Relaxed crystal structures

HfTi4Te10 (C2/m), relaxed in r2SCAN+rVV10:
{"group": "C2/m", "cell": {"a": 6.621, "b": 19.109, "c": 6.636, "beta": 89.97}, "sites": [["Hf", "2a", 0, 0, 0], ["Ti", "4g", 0, 0.2008, 0], ["Ti", "4g", 0, 0.3992, 0], ["Te", "4i", 0.342, 0, 0.259], ["Te", "8j", 0.3327, 0.2001, 0.2538], ["Te", "8j", 0.3293, 0.3969, 0.2598]]}
